Relaxed crystal structures

La5Fe2B6 (R-3m), relaxed in r2SCAN:
{"group": "R-3m", "cell": {"a": 5.455, "c": 26.393}, "sites": [["La", "3a", 0, 0, 0], ["La", "6c", 0, 0, 0.248], ["La", "6c", 0, 0, 0.4199], ["Fe", "6c", 0, 0, 0.1221], ["B", "18g", 0.3334, 0, 0.5]]}

Fe3B (P6322), relaxed in r2SCAN:
{"group": "P6_322", "cell": {"a": 4.732, "c": 4.483}, "sites": [["Fe", "6g", 0.3033, 0, 0], ["B", "2c", "1/3", "2/3", 0.25]]}

La2Fe17 (R-3m), relaxed in r2SCAN:
{"group": "R-3m", "cell": {"a": 8.628, "c": 12.73}, "sites": [["La", "6c", 0, 0, 0.3384], ["Fe", "6c", 0, 0, 0.0944], ["Fe", "9d", 0.5, 0, 0.5], ["Fe", "18f", 0.2864, 0, 0], ["Fe", "18h", 0.5025, 0.4975, 0.1587]]}
